Relaxed structures from a DFT study of P on N's site in ScAl7N8 (Cm)

They can include metastable forms and reference structures, such as a clean host or a free molecule. Learned potentials proposed many of the starting structures, and made any amorphous part.

A periodic cell (Al56N63PSc8, charge +6), relaxed in r2SCAN:
128
Lattice="-10.0372 -6.3218 -0.0035 10.0372 -6.3218 0.0035 0.0141 -6.3218 10.9645" pbc="T T T"
Sc -4.992 -9.486 0.011
Al 0.078 -9.492 0.038
N 1.999 -9.459 0.006
Sc -9.953 -6.322 0.038
Sc 0.049 -6.322 0.016
Al 5.079 -6.322 0.024
N 7.041 -6.322 0.007
Sc -4.992 -3.158 0.011
Al 0.078 -3.151 0.037
N 1.998 -3.185 0.005
Al -5.759 -6.322 0.08
Al -2.44 -11.1 0.949
Al 2.589 -7.871 0.95
N -0.549 -10.979 0.998
Al 2.517 -10.96 1.014
Al -7.521 -8.006 1.011
N -0.544 -7.996 1.005
N -5.64 -7.853 1.013
Al 7.596 -7.864 0.952
N 4.467 -7.814 0.972
N -5.639 -4.791 1.013
Al 2.589 -4.772 0.95
N 4.467 -4.829 0.972
N -0.544 -4.647 1.004
N -0.55 -1.664 0.997
Al -2.327 -8.214 1.129
Al -2.327 -4.428 1.129
Al -4.983 -11.072 2.731
Al 5.054 -7.893 2.734
N -3.062 -11.067 2.758
N 1.915 -11.053 2.778
Al 0.02 -11.041 2.779
Al -10.017 -7.925 2.775
N -8.123 -7.913 2.775
Al -4.998 -7.874 2.756
N -3.08 -7.878 2.758
Al 0.084 -7.916 2.792
N 1.967 -7.924 2.751
N 6.975 -7.899 2.761
Al -4.997 -4.769 2.755
N -3.079 -4.766 2.757
Al 0.084 -4.728 2.791
N 1.967 -4.72 2.752
N -5.65 -6.322 3.547
N 4.405 -6.322 3.507
Al -2.451 -12.644 3.636
N -5.542 -9.474 3.642
N -0.628 -9.473 3.586
N 4.495 -9.492 3.644
Al 2.524 -6.322 3.613
N -0.628 -3.171 3.585
N -0.543 -12.644 3.7
Al 2.507 -12.644 3.651
Al -7.459 -9.481 3.658
Al -2.51 -9.48 3.652
Al 2.578 -9.485 3.661
Al 7.527 -9.485 3.656
Al -2.391 -6.322 3.664
N -0.489 -6.322 3.663
Sc 4.917 -6.322 5.432
Sc -0.017 -15.739 5.523
N -3.004 -12.643 5.501
Al 0.056 -12.644 5.489
N 1.956 -12.644 5.518
N 6.971 -9.555 5.48
N -7.99 -9.452 5.48
Sc -0.017 -9.548 5.523
N 2.047 -9.515 5.483
Al 5.014 -9.539 5.463
Al -5.024 -9.427 5.461
N -3.066 -9.411 5.476
Sc -4.966 -6.322 5.463
N -2.898 -6.322 5.479
Al 0.073 -6.322 5.498
N 2.039 -6.322 5.488
Al -2.631 -14.306 6.249
Al -2.63 -10.981 6.249
Al 2.606 -14.226 6.421
Al 2.606 -11.062 6.42
Al 7.617 -11.106 6.431
Al -7.496 -11.025 6.376
N -5.589 -10.938 6.418
N 4.449 -8.028 6.421
Al -2.42 -7.859 6.428
Al 2.541 -7.941 6.378
N 4.471 -10.993 6.472
N -5.567 -7.973 6.469
N -0.529 -7.832 6.46
N -0.529 -4.811 6.459
N -0.749 -14.039 6.612
N -0.748 -11.248 6.612
Al -1.577 -12.643 7.673
Al -5.075 -10.948 8.141
Al 4.962 -8.019 8.144
N 2.041 -14.231 8.23
Al -9.977 -11.07 8.216
N -8.037 -11.053 8.215
N 2.041 -11.056 8.23
Al 5.099 -11.07 8.226
N 7.026 -11.017 8.245
Al -4.938 -7.896 8.223
N -3.012 -7.948 8.241
Al 0.061 -7.895 8.219
N 2.001 -7.913 8.218
Al 0.208 -14.286 8.316
N -3.081 -14.019 8.285
N -3.08 -11.269 8.286
Al 0.208 -11.001 8.316
Al -7.681 -12.643 9.048
N -0.398 -12.643 9.012
N -5.581 -9.47 9.036
N 4.456 -9.497 9.039
Al 2.577 -15.794 9.139
Al 2.65 -12.644 9.141
N 4.561 -12.644 9.146
Al 7.598 -12.644 9.137
Al 2.577 -9.493 9.139
N -0.513 -6.322 9.06
Al -2.361 -15.82 9.178
N -0.473 -15.809 9.16
N -5.243 -12.644 9.154
Al -2.361 -9.468 9.177
N -0.473 -9.477 9.159
P -3.469 -12.645 9.323
N -7.737 -12.644 10.925
N -2.899 -15.821 10.961
N 2.11 -12.644 10.958
N -2.9 -9.466 10.961

A periodic cell (Al28N31PSc4, charge +6), relaxed in r2SCAN:
64
Lattice="-5.0116 6.3218 5.4805 5.0116 6.3218 -5.4805 -5.0257 6.3218 -5.484" pbc="T T T"
Al 0.061 11.177 -8.108
N -0.747 9.522 -7.478
Al -2.443 12.735 -7.32
N -0.566 12.704 -7.305
Al -2.763 9.498 -7.101
Sc -4.945 6.336 -5.467
N -2.818 6.384 -5.49
Al -0.725 6.385 -5.462
Sc -0.018 9.51 -5.499
N 2.072 9.484 -5.511
N -2.971 12.675 -5.51
Al -0.052 12.652 -5.473
N -3.075 15.847 -5.479
Al -5.059 9.544 -5.42
N -3.137 9.539 -5.353
Al -2.444 14.257 -4.606
N -0.655 7.906 -4.475
N -5.575 7.98 -4.493
N -5.64 11.034 -4.49
Al -2.496 11.122 -4.537
N -0.625 11.169 -4.503
N -5.719 14.42 -4.467
Al -2.537 8.01 -4.423
Al 2.656 8.19 -4.371
N -5.778 17.292 -4.445
Al -6.595 15.8 -3.626
N 2.008 4.752 -2.939
Al -0.011 4.82 -2.773
Al 0.039 11.106 -2.769
N -3.045 14.283 -2.756
N -3.104 4.75 -2.729
Al 0.016 7.922 -2.75
N 1.918 7.943 -2.72
Al -4.987 7.972 -2.685
Al -5.016 11.085 -2.731
N -3.095 11.104 -2.701
Al -4.91 14.185 -2.675
N -3.094 7.989 -2.623
Al -2.368 12.683 -2.151
Al -2.491 6.348 -1.871
N -0.604 6.357 -1.937
N -5.669 9.533 -1.938
Al -7.5 12.688 -1.935
N -0.56 12.707 -1.908
Al -2.39 3.2 -1.833
N -0.447 3.228 -1.823
N -0.529 9.533 -1.843
Al -7.538 9.563 -1.844
Al -2.407 9.57 -1.833
N -5.585 12.681 -1.837
N -3.111 6.258 -0.068
Al 0.087 9.477 -0.105
Sc -0.02 6.368 0.004
Sc -5.026 9.568 -0.026
N -2.864 9.696 0.168
Al -2.666 7.733 0.824
P -2.546 11.288 0.843
Al -2.483 4.754 0.922
N -5.562 7.868 0.957
Al -7.525 11.039 0.977
N -5.661 11.172 0.989
N -3.093 4.807 2.721
Al -4.99 7.97 2.719
N -3.036 8.028 2.674

A periodic cell (Al56N63PSc8, charge +6), relaxed in r2SCAN:
128
Lattice="-10.0372 -6.3218 -0.0035 10.0372 -6.3218 0.0035 0.0141 -6.3218 10.9645" pbc="T T T"
N 1.939 -9.458 0.015
Sc 0.035 -6.357 0.022
Sc -9.957 -6.298 -0.001
Al -5.755 -6.309 -0.001
N 2.072 -6.33 0.005
N -2.894 -3.171 0.007
N 2.005 -3.186 0.007
N -2.883 -9.339 0.17
Al -2.689 -11.287 0.849
Al 2.586 -7.887 0.949
Al 7.612 -7.916 0.939
P -2.57 -7.753 0.853
Al 2.588 -4.765 0.938
N 4.514 -4.836 0.95
Al 2.529 -10.98 1
N -0.685 -10.919 1.02
Al -7.554 -7.972 0.99
N -5.661 -7.833 0.991
N 4.439 -7.843 0.984
N -5.64 -4.8 1.009
N -0.514 -4.676 0.991
N -0.525 -1.646 0.963
N -0.773 -8.056 1.053
Al -2.3 -4.434 1.147
Al -1.574 -9.548 1.868
N -3.011 -7.925 2.557
N -3.012 -10.993 2.695
Al -5.048 -7.864 2.715
Al 5.07 -7.887 2.74
N 6.989 -7.873 2.739
Al 5.028 -4.757 2.732
Al 0.105 -11.158 2.841
N 1.94 -11.043 2.782
N -8.087 -7.926 2.782
N 1.943 -7.912 2.75
Al -4.995 -4.75 2.753
N -3.077 -4.749 2.766
Al 0.119 -4.704 2.777
N 2.012 -4.717 2.755
Al 0.046 -1.62 2.764
Al 0.105 -7.827 2.864
N -0.738 -9.476 3.486
N -5.615 -6.323 3.533
N 4.436 -6.313 3.526
N -0.627 -3.175 3.534
Al -2.417 -12.666 3.681
N -0.517 -12.673 3.688
Al 2.533 -12.658 3.668
Al -7.42 -9.479 3.68
N -5.433 -9.465 3.672
Al 2.614 -9.472 3.685
N 4.515 -9.475 3.659
Al 7.533 -9.45 3.691
Al -2.395 -6.254 3.683
N -0.506 -6.288 3.675
Al 2.556 -6.309 3.653
Al -2.783 -9.501 3.863
Al 0.057 -12.651 5.545
N -2.953 -12.625 5.478
N 1.996 -12.64 5.5
Sc 5.009 -12.645 5.495
Sc -10.023 -9.481 5.481
N -7.945 -9.48 5.476
Sc -0.015 -9.49 5.485
N 2.041 -9.488 5.473
Al 5.051 -9.484 5.515
N 7.003 -9.489 5.505
N -2.946 -6.343 5.461
Al 0.062 -6.315 5.542
N 2.001 -6.323 5.488
Sc 5 -6.324 5.486
Al -5.059 -9.477 5.59
N -3.091 -9.469 5.619
Al -2.469 -14.229 6.378
Al 2.553 -14.228 6.436
Al -2.473 -11.076 6.438
Al 2.565 -11.05 6.427
Al 7.57 -11.077 6.427
Al -7.487 -11.05 6.418
Al 2.552 -7.925 6.411
N -0.594 -14.129 6.486
N -0.593 -11.152 6.487
N -5.611 -10.985 6.495
N 4.448 -10.966 6.472
N -5.614 -7.978 6.496
N 4.434 -8.001 6.464
Al -2.46 -7.865 6.467
N -0.578 -7.82 6.466
N -0.59 -4.835 6.471
N -3.093 -14.249 8.235
Al 0.068 -14.214 8.212
N 1.941 -14.213 8.246
N -8.118 -11.057 8.226
Al 0.072 -11.062 8.234
N 1.954 -11.083 8.237
Al 5.044 -11.055 8.228
Al -5.005 -11.046 8.245
Al -4.982 -7.921 8.239
N -3.066 -7.931 8.25
Al 0.036 -7.901 8.228
N 1.931 -7.907 8.22
Al 5.02 -7.92 8.216
Al 0.028 -4.771 8.209
N -3.086 -11.054 8.26
N 6.97 -11.046 8.28
Al -2.4 -12.654 8.798
Al -7.508 -12.644 9.015
N -5.631 -9.488 9.046
N 4.41 -9.481 9.028
Al -2.413 -15.792 9.082
N -0.535 -15.8 9.129
Al 2.537 -15.798 9.098
N -0.605 -12.651 9.074
Al 7.549 -12.675 9.094
N -5.578 -12.65 9.115
Al 2.593 -12.646 9.118
N 4.491 -12.648 9.128
Al -2.401 -9.484 9.135
N -0.502 -9.493 9.145
Al 2.521 -9.492 9.102
N -0.592 -6.327 9.075
Al 0.101 -15.833 10.858
N 6.953 -12.755 10.91
Al 4.991 -12.7 10.943
Sc 4.985 -9.449 10.94
N -7.808 -12.629 10.958
Sc -4.96 -9.504 10.957
Al 0.09 -9.483 10.954

A periodic cell (Al28N31PSc4, charge +5, atomic moments summing to 0.6 μB), relaxed in r2SCAN:
64
Lattice="-5.0116 6.3218 5.4805 5.0116 6.3218 -5.4805 -5.0257 6.3218 -5.484" pbc="T T T"
Al 0.046 11.015 -8.177
N -0.634 9.44 -7.445
Al -2.508 9.459 -7.369
N -0.519 12.58 -7.282
Al -2.421 12.65 -7.31
Al -2.639 15.864 -7.165
Al -4.861 9.52 -5.619
N -2.779 6.351 -5.465
Sc -0.22 9.445 -5.496
N -2.921 9.518 -5.499
N -3.003 12.626 -5.497
Al -5.022 15.736 -5.467
N 2.081 9.204 -5.423
N -3.109 15.805 -5.402
P 1.675 7.512 -5.167
N 0.084 7.564 -4.611
Al -2.441 11.118 -4.555
Al -2.493 14.197 -4.588
N -5.111 7.999 -4.469
Al -3.087 7.957 -4.49
N -5.793 10.73 -4.499
N -0.558 11.145 -4.498
N -5.644 14.257 -4.529
N -5.573 17.275 -4.495
Al 0.042 4.752 -2.782
Al -5.016 11.005 -2.756
Al -5.008 14.209 -2.777
N -3.105 14.251 -2.789
N 1.943 4.757 -2.731
Al 0.172 7.845 -2.69
N 2.075 7.969 -2.675
N -3.111 11.029 -2.749
Al -0.011 11.055 -2.736
N -3.076 4.699 -2.642
Al -4.829 7.783 -2.558
N -2.975 7.894 -2.65
N -5.743 9.39 -2.071
Al -2.524 12.669 -2.056
Al -7.524 12.661 -1.964
Al -2.411 3.106 -1.861
N -0.513 3.153 -1.859
N -0.555 6.31 -1.944
N -0.482 9.446 -1.86
N -5.62 12.589 -1.911
N -0.677 12.637 -1.934
Al -2.426 6.288 -1.831
Al -2.378 9.483 -1.831
Sc -5.041 9.476 -0.063
Sc 0.03 12.567 -0.052
Sc -0.055 6.225 0.028
Al -4.998 6.314 0.021
N -3.049 6.306 -0.015
N -2.951 9.486 -0.029
Al -5.803 12.549 -0.045
Al -2.629 4.798 0.944
N -5.618 7.815 0.936
Al -2.49 7.883 0.911
N -5.685 11.062 0.985
Al -2.353 10.786 1.102
Al -7.551 10.968 1.054
Al -1.631 2.549 1.627
Al -5.015 7.889 2.694
N -3.118 7.898 2.715
N -3.126 4.739 2.76

A periodic cell (Al56N63PSc8, charge +5, atomic moments summing to 0.6 μB), relaxed in r2SCAN:
128
Lattice="-10.0372 -6.3218 -0.0035 10.0372 -6.3218 0.0035 0.0141 -6.3218 10.9645" pbc="T T T"
N -2.823 -9.518 0.029
N 2.086 -9.464 0.005
Sc 4.73 -9.509 0.006
N -7.806 -6.331 0.009
Al 5.045 -6.289 0.004
N 7.042 -6.308 0.003
N -2.998 -3.362 0.056
P -3.356 -5.062 0.257
Al -2.366 -11.102 0.943
N -0.302 -11.054 0.931
N -4.922 -5.056 0.878
Al 2.598 -4.759 0.948
Al 1.89 -11.049 0.962
Al -7.5 -8.03 1.021
N -0.491 -8.004 1
N -5.645 -7.882 1.002
Al 2.587 -7.835 0.975
N 4.505 -7.792 0.988
Al 7.412 -7.829 0.96
N 4.48 -4.814 0.977
N -0.349 -4.658 1.046
N -0.758 -1.885 1.002
Al -2.273 -8.222 1.177
Al -1.76 -3.765 1.711
Al -4.947 -11.075 2.738
N -3.009 -11.079 2.729
Al -4.962 -7.875 2.739
Al 0.013 -11.075 2.834
N 1.931 -11.059 2.791
N -8.14 -7.942 2.765
N -3.048 -7.854 2.778
Al 0.123 -7.934 2.791
N 2.012 -7.928 2.768
Al 5.049 -7.89 2.775
N 6.962 -7.921 2.782
Al -4.848 -4.785 2.804
Al 0.232 -4.829 2.827
N 2.068 -4.736 2.792
Al 0.004 -1.628 2.765
N -2.975 -4.661 2.902
N -0.722 -3.243 3.442
N -0.627 -9.486 3.525
N -5.631 -6.307 3.491
Al 2.526 -12.656 3.643
N 4.543 -9.517 3.64
N 4.463 -6.32 3.553
N -0.531 -12.686 3.659
Al -2.438 -12.643 3.683
Al -7.392 -9.485 3.686
N -5.484 -9.465 3.657
Al -2.505 -9.491 3.691
Al 2.627 -9.504 3.669
N -0.447 -6.356 3.686
Al -2.354 -6.289 3.699
Al 2.591 -6.338 3.675
Al 7.425 -9.416 3.886
Sc -0.008 -3.161 5.441
Al 0.06 -12.655 5.517
Sc -5.016 -12.635 5.504
N -2.941 -12.642 5.492
N 2.003 -12.649 5.482
N -7.981 -9.47 5.468
Al -4.964 -9.47 5.514
N -3.016 -9.466 5.501
Sc 0.024 -9.477 5.478
N 2.096 -9.495 5.472
Sc -5.012 -6.325 5.463
N -2.934 -6.312 5.494
Al 0.079 -6.329 5.538
N 2.023 -6.326 5.506
Al 5.023 -9.492 5.559
N 6.977 -9.453 5.644
Al 2.572 -14.229 6.416
Al -2.442 -11.053 6.375
Al 2.571 -11.065 6.425
Al -7.476 -11.034 6.394
Al -2.449 -7.878 6.426
Al 2.566 -7.929 6.415
Al -2.458 -14.182 6.47
N -0.577 -14.143 6.467
N -0.562 -11.158 6.459
Al 7.586 -11.086 6.464
N 4.452 -10.992 6.483
N -5.602 -10.949 6.458
N -5.581 -7.987 6.47
N 4.44 -7.994 6.483
N -0.57 -7.812 6.47
N -0.564 -4.819 6.458
Al 0.062 -14.188 8.211
N 1.956 -14.191 8.23
Al -10.002 -11.065 8.21
Al 0.071 -11.079 8.207
N 1.961 -11.08 8.24
N -8.109 -11.048 8.206
Al -5.004 -11.034 8.2
N -3.09 -11.003 8.176
Al 5.082 -11.045 8.231
Al -4.962 -7.901 8.22
Al 0.036 -7.909 8.203
N 1.928 -7.915 8.226
Al 5.04 -7.921 8.236
N -3.083 -14.201 8.301
N 6.998 -11.034 8.273
N -3.05 -7.913 8.261
Al -2.464 -12.571 8.918
Al -7.522 -12.636 8.981
N -0.633 -12.625 9.047
N -5.625 -9.471 9.021
N 4.435 -9.483 9.049
Al -2.388 -15.788 9.132
N -0.483 -15.781 9.123
Al 2.518 -15.785 9.055
N -5.615 -12.637 9.088
Al 2.625 -12.639 9.124
N 4.535 -12.638 9.144
Al 7.556 -12.633 9.106
Al -2.414 -9.483 9.081
N -0.52 -9.497 9.144
Al 2.561 -9.493 9.097
N -0.577 -6.328 9.052
Al 0.07 -15.766 10.909
Al -5.787 -12.72 10.934
Al 0.149 -9.56 10.909
Sc 0.009 -6.542 10.933
Sc -4.924 -15.805 10.953
Sc 0.07 -12.639 10.959
N 2.123 -12.642 10.96
N 2.022 -9.493 10.954

A periodic cell (Al28N31PSc4, charge +6), relaxed in HSE06:
64
Lattice="-5.0116 6.3218 5.4805 5.0116 6.3218 -5.4805 -5.0257 6.3218 -5.484" pbc="T T T"
Al 0.042 11.002 -8.195
N -0.619 9.435 -7.452
Al -2.484 9.441 -7.401
Al -2.422 12.586 -7.342
N -0.528 12.581 -7.302
Al -2.679 15.857 -7.217
Al -4.788 9.542 -5.663
N -2.781 6.333 -5.466
N -2.878 9.514 -5.528
Sc -0.197 9.472 -5.516
N -3 12.636 -5.537
Al -5.033 15.744 -5.443
N -3.111 15.774 -5.442
N 2.085 9.198 -5.294
P 1.652 7.618 -4.636
Al -2.431 11.111 -4.594
Al -2.497 14.19 -4.583
N -0.03 7.643 -4.541
N -5.055 8.03 -4.482
Al -3.043 7.955 -4.504
N -5.758 10.76 -4.513
N -0.556 11.149 -4.504
N -5.641 14.25 -4.526
N -5.583 17.294 -4.508
Al -6.477 9.053 -3.892
N 2.042 7.896 -2.957
Al 0.023 4.728 -2.784
N -3.105 11.013 -2.779
Al -5.011 14.199 -2.767
N 1.93 4.732 -2.749
Al -0.066 7.847 -2.654
N -2.945 7.883 -2.654
Al -5.003 11.034 -2.742
Al 0.002 11.057 -2.746
N -3.104 14.208 -2.744
N -3.081 4.65 -2.633
Al -4.809 7.768 -2.573
N -5.776 9.377 -2.096
Al -2.447 12.621 -2.147
Al -7.52 12.654 -1.955
N -0.52 3.135 -1.854
N -0.576 6.269 -1.916
N -5.607 12.59 -1.878
N -0.641 12.628 -1.929
Al -2.416 3.062 -1.806
Al -2.452 6.248 -1.827
Al -2.391 9.489 -1.823
N -0.483 9.464 -1.835
Sc -5.067 9.474 -0.073
Sc -0.047 6.237 0.033
Al -5.016 6.326 0.017
N -3.069 6.318 -0.024
N -2.982 9.493 -0.04
Al -5.793 12.566 -0.016
Sc 0.039 12.587 -0.042
Al -2.648 4.82 0.927
N -5.627 7.827 0.937
Al -2.494 7.893 0.9
Al -7.553 10.948 1.049
N -5.685 11.057 0.98
Al -2.375 10.816 1.064
N -3.114 4.729 2.742
Al -5 7.885 2.687
N -3.109 7.884 2.705

A periodic cell (Al28N31PSc4, charge +5, net moment 1 μB), relaxed in HSE06:
64
Lattice="-5.0116 6.3218 5.4805 5.0116 6.3218 -5.4805 -5.0257 6.3218 -5.484" pbc="T T T"
Al 0.044 11.013 -8.177
N -0.632 9.439 -7.436
Al -2.509 9.456 -7.368
N -0.52 12.579 -7.281
Al -2.423 12.654 -7.31
Al -2.642 15.863 -7.158
Al -4.859 9.525 -5.62
N -2.786 6.348 -5.468
Sc -0.21 9.447 -5.495
N -2.918 9.515 -5.499
N -3.012 12.622 -5.498
Al -5.026 15.733 -5.463
N 2.082 9.2 -5.42
N -3.114 15.805 -5.396
P 1.68 7.514 -5.181
N 0.095 7.572 -4.62
Al -2.442 11.117 -4.557
Al -2.496 14.192 -4.59
N -5.107 8 -4.466
Al -3.084 7.955 -4.49
N -5.788 10.737 -4.503
N -0.557 11.137 -4.499
N -5.643 14.248 -4.53
N -5.571 17.281 -4.499
Al 0.039 4.756 -2.786
Al -5.018 11.005 -2.756
N -3.112 11.031 -2.751
Al -5.011 14.209 -2.775
N -3.103 14.25 -2.788
N 1.943 4.756 -2.734
Al 0.176 7.847 -2.691
N 2.076 7.974 -2.673
Al -0.012 11.057 -2.734
N -3.078 4.697 -2.639
N -2.977 7.895 -2.649
Al -4.829 7.786 -2.547
N -5.741 9.393 -2.062
Al -2.518 12.666 -2.064
Al -7.528 12.66 -1.969
Al -2.408 3.107 -1.861
N -0.51 3.153 -1.862
N -0.551 6.312 -1.94
N -0.482 9.446 -1.859
N -5.625 12.587 -1.909
N -0.673 12.639 -1.922
Al -2.425 6.288 -1.834
Al -2.378 9.485 -1.83
Sc -5.045 9.478 -0.064
Sc -0.056 6.224 0.025
Al -5.004 6.313 0.024
N -3.051 6.307 -0.017
N -2.961 9.486 -0.03
Al -5.805 12.554 -0.041
Sc 0.032 12.571 -0.046
Al -2.625 4.802 0.939
N -5.619 7.822 0.932
Al -2.491 7.884 0.906
N -5.687 11.061 0.979
Al -2.345 10.771 1.105
Al -7.554 10.967 1.058
Al -1.631 2.547 1.632
Al -5.016 7.886 2.691
N -3.119 7.898 2.71
N -3.125 4.735 2.753

A periodic cell (Al28N31PSc4, charge +4), relaxed in HSE06:
64
Lattice="-5.0116 6.3218 5.4805 5.0116 6.3218 -5.4805 -5.0257 6.3218 -5.484" pbc="T T T"
Al 0.044 11.029 -8.168
N -0.633 9.453 -7.416
Al -2.516 9.456 -7.333
Al -2.416 12.637 -7.264
N -0.511 12.604 -7.281
Al -4.922 9.555 -5.57
N -2.805 6.359 -5.47
N 2.109 9.178 -5.477
Sc -0.103 9.429 -5.492
N -2.97 9.512 -5.487
N -2.981 12.618 -5.473
Al -5.009 15.751 -5.479
P 1.675 7.361 -5.356
N -3.1 15.826 -5.416
N 0.129 7.537 -4.629
Al -2.475 14.212 -4.613
Al -3.103 7.962 -4.484
N -5.699 10.875 -4.531
Al -2.447 11.094 -4.547
N -0.563 11.111 -4.508
N -5.647 14.288 -4.527
N -5.558 17.29 -4.493
N -5.14 8 -4.446
Al 3.137 8.4 -3.969
Al 0.034 4.766 -2.773
Al -5.025 11.007 -2.772
Al -5.012 14.228 -2.779
N -3.102 14.281 -2.844
N 1.946 4.756 -2.714
Al 0.181 7.84 -2.698
N -3.112 11.037 -2.746
Al -0.012 11.061 -2.744
N -3.083 4.714 -2.645
N -2.988 7.908 -2.643
Al -4.844 7.854 -2.525
N 2.047 7.96 -2.529
Al -2.565 12.693 -2.066
N -5.698 9.434 -1.995
Al -7.536 12.666 -1.98
Al -2.408 3.117 -1.886
N -0.513 3.16 -1.854
N -0.568 6.319 -1.947
N -0.492 9.452 -1.869
N -5.644 12.603 -1.92
N -0.695 12.645 -1.929
Al -2.435 6.296 -1.821
Al -2.383 9.504 -1.827
Al -7.581 9.564 -1.702
Al -5.82 12.564 -0.051
Sc 0.019 12.576 -0.056
Al -4.988 6.298 0.036
N -3.039 6.282 0.005
Sc -0.02 6.285 0.011
Sc -5.024 9.498 -0.029
N -2.946 9.5 -0.016
N -5.598 7.817 0.934
Al -2.489 7.883 0.912
Al -2.522 4.762 0.96
N -5.699 11.079 0.991
Al -2.332 10.785 1.124
Al -7.564 10.979 1.053
N -3.126 4.745 2.749
Al -5.022 7.892 2.701
N -3.123 7.91 2.716

A periodic cell (Al28N31PSc4, charge +3, net moment 1 μB), relaxed in HSE06:
64
Lattice="-5.0116 6.3218 5.4805 5.0116 6.3218 -5.4805 -5.0257 6.3218 -5.484" pbc="T T T"
Al 0.031 11.037 -8.152
N -0.619 9.464 -7.364
Al -2.505 9.462 -7.3
Al -2.401 12.645 -7.269
N -0.513 12.625 -7.279
N -2.834 6.369 -5.462
Sc 0.079 9.394 -5.465
N -3.031 9.513 -5.489
N -2.958 12.637 -5.474
Al -5.016 15.761 -5.489
N 2.154 9.533 -5.441
N -3.107 15.81 -5.444
P 1.665 6.64 -5.271
N 0.245 7.415 -4.674
Al -2.438 11.072 -4.579
Al -2.476 14.222 -4.58
N -5.249 8.029 -4.467
Al -3.159 7.981 -4.489
N -5.612 10.995 -4.506
N -0.556 11.08 -4.532
N -5.624 14.313 -4.499
N -5.565 17.291 -4.486
Al 2.904 8.274 -4.272
Al 0.012 4.764 -2.758
Al -4.997 11.046 -2.751
N -3.082 11.021 -2.78
Al 0.017 11.044 -2.77
N -3.1 14.27 -2.761
N -3.102 4.727 -2.65
N 1.937 4.748 -2.688
Al 0.223 7.83 -2.718
N -3.061 7.92 -2.661
Al -5.016 14.24 -2.747
Al -4.958 7.916 -2.563
N 2.1 7.962 -2.603
Al -2.519 12.641 -2.096
N -0.584 6.343 -1.972
Al -7.553 12.678 -1.985
N -0.49 9.428 -1.9
N -5.637 9.514 -1.901
N -5.666 12.631 -1.909
N -0.661 12.625 -1.936
Al -2.423 3.159 -1.806
N -0.526 3.169 -1.842
Al -2.471 6.326 -1.83
Al -2.397 9.488 -1.843
Al -7.517 9.565 -1.746
Al 0.049 3.283 -0.054
Al -5.864 12.533 -0.056
Al -4.976 6.298 0.041
N -3.029 6.344 0.008
Sc 0.005 6.339 -0.006
Sc -4.986 9.497 0.02
N -2.91 9.484 -0.016
Sc -0.002 12.584 -0.044
Al -2.461 4.806 0.94
Al -2.467 7.902 0.921
N -5.608 7.807 0.962
N -5.745 11.063 1.013
Al -2.366 10.822 1.107
Al -7.599 10.96 1.055
N -3.106 4.761 2.748
Al -5.02 7.906 2.721
N -3.12 7.932 2.723

A periodic cell (Al28N31PSc4, charge +2), relaxed in HSE06:
64
Lattice="-5.0116 6.3218 5.4805 5.0116 6.3218 -5.4805 -5.0257 6.3218 -5.484" pbc="T T T"
Al 0.021 11.045 -8.057
N -0.626 9.443 -7.38
Al -2.509 9.411 -7.251
Al -2.412 12.66 -7.283
N -0.522 12.669 -7.289
Al -0.824 6.423 -5.521
Sc 4.958 6.379 -5.526
N -3.122 9.476 -5.469
Sc 0.035 9.458 -5.465
N 2.107 9.501 -5.492
N -2.955 12.649 -5.483
N -3.041 15.78 -5.48
P 1.721 6.127 -5.312
Al -2.479 11.057 -4.596
Al -2.442 14.214 -4.574
N -0.755 7.911 -4.461
N -5.589 8.007 -4.493
N -5.625 10.985 -4.506
N -0.595 11.153 -4.534
N -5.605 14.28 -4.507
N -5.271 17.252 -4.471
Al -2.605 8.002 -4.443
Al 2.578 8.084 -4.385
Al 0.221 4.836 -2.759
Al 0.01 7.888 -2.757
N -3.102 10.999 -2.803
Al -5.014 11.052 -2.754
Al -0.01 11.067 -2.769
Al -4.991 14.233 -2.75
N -3.078 14.25 -2.777
N -3.084 4.724 -2.664
Al -5 7.939 -2.689
N -3.118 7.914 -2.664
N 2.105 4.695 -2.626
N 1.928 7.931 -2.646
Al -2.535 12.605 -2.058
N -0.597 6.307 -1.977
Al -7.561 12.619 -1.973
N -0.651 12.667 -1.959
N -0.498 3.228 -1.919
N -5.635 9.513 -1.89
N -5.674 12.657 -1.907
Al -2.408 3.154 -1.842
Al -2.485 6.318 -1.837
Al -7.521 9.514 -1.814
Al -2.436 9.484 -1.821
N -0.537 9.485 -1.845
Al 0.034 9.363 -0.052
Al -0.013 3.205 -0.013
Al -4.981 6.348 0.032
N -3.035 6.3 0.004
Sc 0.01 6.303 -0.02
N -2.856 9.404 0.024
Sc -4.923 9.581 0.004
N -7.863 12.602 0.016
N -4.753 11.529 0.795
Al -2.469 4.742 0.92
Al -2.458 7.836 0.935
N -5.573 7.887 0.937
Al -8.188 10.996 0.987
Al -2.168 10.742 1.132
N -3.122 4.724 2.724
Al -5.002 7.925 2.699
N -3.109 7.887 2.738
